Relaxed structures: P-31m Li2ZrF6(10-10) on P42/mnm SnO2(100)

2 cells of Li2ZrF6(10-10) on 3 of SnO2(100), with [1-210] along [010]; the film is strained by +4.3% and −3.1% in the plane and −0.4% along its normal. The learned potential PET-MAD placed the film on the substrate, for up to three pairs of terminations. DFT then relaxed up to 6 Å on each side of the interface, with the rest of the substrate held and the rest of the film rigid, and the same atoms of each slab alone.

The interface (60 F, 20 Li, 48 O, 24 Sn and 10 Zr atoms), relaxed in r2SCAN+rVV10:
162
Lattice="0 4.7519 0 -9.6145 0 0 0 0 53.76" pbc="T T F"
O -6.41 1.725 6.887
O -3.206 1.725 6.887
O -0.001 1.725 6.887
Sn -8.013 2.321 7.922
Sn -4.808 2.321 7.922
Sn -1.603 2.321 7.922
O -6.41 3.425 8.781
O -3.205 3.425 8.781
O 0 3.425 8.781
O -8.013 0.973 9.439
O -4.809 0.973 9.439
O -1.604 0.973 9.439
Sn -6.411 0.005 10.323
Sn -3.206 0.005 10.323
Sn -0.001 0.005 10.323
O -8.013 3.822 11.231
O -4.809 3.822 11.231
O -1.604 3.822 11.231
O -6.41 1.451 11.783
O -3.205 1.451 11.783
O 0 1.451 11.783
Sn -8.012 2.376 12.695
Sn -4.807 2.376 12.695
Sn -1.602 2.376 12.695
O -6.41 3.3 13.619
O -3.205 3.3 13.619
O 0 3.3 13.619
O -8.012 0.923 14.148
O -4.807 0.923 14.148
O -1.602 0.923 14.148
Sn -6.41 0 15.071
Sn -3.205 0 15.071
Sn 0 0 15.071
O -8.012 3.828 15.995
O -4.807 3.828 15.995
O -1.602 3.828 15.995
O -6.41 1.452 16.524
O -3.205 1.452 16.524
O 0 1.452 16.524
Sn -8.012 2.376 17.447
Sn -4.807 2.376 17.447
Sn -1.602 2.376 17.447
O -6.41 3.3 18.371
O -3.205 3.3 18.371
O 0 3.3 18.371
O -8.012 0.923 18.9
O -4.807 0.923 18.9
O -1.602 0.923 18.9
Sn -6.41 0 19.823
Sn -3.205 0 19.823
Sn 0 0 19.823
O -8.018 3.812 20.721
O -4.809 3.808 20.7
O -1.593 3.807 20.722
O -6.418 1.419 21.308
O -3.192 1.414 21.315
O -0.005 1.436 21.311
Sn -8.026 2.39 22.206
Sn -4.806 2.388 22.162
Sn -1.588 2.389 22.223
O -6.413 3.383 23.005
O -3.205 3.394 22.981
O -9.606 3.382 23.109
O -4.8 1.105 23.748
O -8.025 1.073 23.777
O -1.595 1.062 23.81
Sn -6.387 4.728 24.505
Sn -3.214 4.697 24.52
Sn -0.004 4.704 24.697
O -4.798 3.878 25.397
O -1.674 3.818 25.45
O -7.926 4.03 25.574
F -0.338 0.939 26.622
F -3.367 1.688 26.863
Li -2.21 3.151 27.088
F -5.881 0.491 27.233
Li -6.947 3.65 27.219
F -7.811 2.059 27.328
F -0.906 2.825 28.413
F -3.214 4.28 28.382
Zr -4.481 1.135 28.473
Zr -9.166 1.306 28.509
F -5.564 2.846 28.535
F -8.118 4.345 28.594
F -0.9 0.446 29.785
F -3.182 1.958 29.814
Li -6.805 3.58 29.949
Li -2.046 3.597 29.853
F -5.666 0.409 29.951
F -8.008 2.02 29.983
Li -2.023 1.209 31.285
F -5.654 2.788 31.343
F -0.84 2.813 31.301
F -7.997 4.38 31.349
F -3.203 4.354 31.303
Li -6.82 1.202 31.354
F -5.652 0.435 32.733
F -0.844 0.435 32.733
F -8 1.976 32.731
F -3.193 1.976 32.731
Zr -9.23 3.581 32.733
Zr -4.423 3.581 32.733
Li -6.828 1.207 34.144
Li -2.021 1.207 34.144
F -5.649 2.793 34.142
F -0.842 2.793 34.142
F -8.005 4.372 34.141
F -3.198 4.372 34.141
F -8.012 1.997 35.549
F -3.204 1.997 35.549
F -5.649 0.417 35.554
F -0.842 0.417 35.554
Li -6.828 3.583 35.554
Li -2.021 3.583 35.554
Zr -9.23 1.205 36.963
Zr -4.423 1.205 36.963
F -5.652 2.811 36.964
F -0.844 2.811 36.964
F -8 4.353 36.961
F -3.193 4.353 36.961
F -5.649 0.417 38.372
F -0.842 0.417 38.372
F -8.005 1.996 38.372
F -3.198 1.996 38.372
Li -6.828 3.583 38.374
Li -2.021 3.583 38.374
Li -6.828 1.207 39.784
Li -2.021 1.207 39.784
F -5.649 2.793 39.785
F -0.842 2.793 39.785
F -8.012 4.373 39.779
F -3.204 4.373 39.779
F -5.652 0.435 41.194
F -0.844 0.435 41.194
F -8 1.976 41.192
F -3.193 1.976 41.192
Zr -9.23 3.581 41.194
Zr -4.423 3.581 41.194
Li -6.827 1.209 42.61
Li -2.019 1.209 42.61
F -5.657 2.801 42.6
F -0.85 2.801 42.6
F -7.995 4.363 42.599
F -3.188 4.363 42.599
F -5.644 0.418 44.042
F -0.837 0.418 44.042
F -8.011 1.995 44.039
F -3.204 1.995 44.039
Li -6.828 3.584 43.992
Li -2.02 3.584 43.992
Zr -9.23 1.208 45.469
Zr -4.423 1.208 45.469
F -5.716 2.762 45.454
F -0.908 2.762 45.454
F -7.939 4.404 45.453
F -3.132 4.404 45.453
Li -6.826 3.582 46.701
Li -2.019 3.582 46.701
F -5.532 0.274 46.86
F -0.725 0.274 46.86
F -8.126 2.143 46.862
F -3.318 2.143 46.862

The strained slab of P-31m Li2ZrF6(10-10) alone (60 F, 20 Li and 10 Zr atoms), relaxed in r2SCAN+rVV10:
90
Lattice="0 4.7519 0 -9.6145 0 0 0 0 33.6" pbc="T T F"
F -5.525 0.279 6.908
F -0.717 0.279 6.908
F -8.129 2.137 6.908
F -3.321 2.137 6.908
Li -6.826 3.583 7.057
Li -2.019 3.583 7.057
Zr -9.23 1.208 8.302
Zr -4.423 1.208 8.302
F -5.715 2.764 8.315
F -0.908 2.764 8.315
F -7.938 4.403 8.315
F -3.131 4.403 8.315
F -5.641 0.416 9.73
F -0.834 0.416 9.73
F -8.011 2 9.729
F -3.203 2 9.729
Li -6.827 3.584 9.772
Li -2.019 3.584 9.772
Li -6.826 1.208 11.148
Li -2.018 1.208 11.148
F -5.653 2.8 11.164
F -0.845 2.8 11.164
F -7.999 4.367 11.164
F -3.192 4.367 11.164
F -5.65 0.437 12.571
F -0.843 0.437 12.571
F -7.999 1.978 12.568
F -3.192 1.978 12.568
Zr -9.229 3.583 12.57
Zr -4.422 3.583 12.57
Li -6.826 1.209 13.981
Li -2.019 1.209 13.981
F -5.648 2.795 13.979
F -0.841 2.795 13.979
F -8.004 4.374 13.979
F -3.197 4.374 13.979
F -5.648 0.419 15.392
F -0.84 0.419 15.392
F -8.01 1.999 15.386
F -3.203 1.999 15.386
Li -6.827 3.584 15.391
Li -2.019 3.584 15.391
Zr -9.229 1.207 16.801
Zr -4.422 1.207 16.801
F -5.65 2.813 16.801
F -0.843 2.813 16.801
F -7.999 4.354 16.799
F -3.192 4.354 16.799
F -5.648 0.419 18.21
F -0.841 0.419 18.21
F -8.004 1.998 18.209
F -3.197 1.998 18.209
Li -6.826 3.585 18.211
Li -2.019 3.585 18.211
Li -6.827 1.208 19.622
Li -2.019 1.208 19.622
F -5.648 2.795 19.622
F -0.84 2.795 19.622
F -8.01 4.375 19.617
F -3.203 4.375 19.617
F -5.65 0.437 21.032
F -0.843 0.437 21.032
F -7.999 1.978 21.029
F -3.192 1.978 21.029
Zr -9.229 3.583 21.031
Zr -4.422 3.583 21.031
Li -6.825 1.21 22.448
Li -2.018 1.21 22.448
F -5.656 2.803 22.438
F -0.849 2.803 22.438
F -7.994 4.365 22.437
F -3.187 4.365 22.437
Li -6.826 3.586 23.829
Li -2.019 3.586 23.829
F -5.642 0.42 23.88
F -0.835 0.42 23.88
F -8.01 1.997 23.877
F -3.203 1.997 23.877
Zr -9.229 1.209 25.306
Zr -4.422 1.209 25.306
F -5.714 2.764 25.291
F -0.907 2.764 25.291
F -7.938 4.406 25.291
F -3.131 4.406 25.291
Li -6.825 3.583 26.538
Li -2.018 3.583 26.538
F -5.531 0.276 26.697
F -0.724 0.276 26.697
F -8.124 2.144 26.699
F -3.317 2.144 26.699
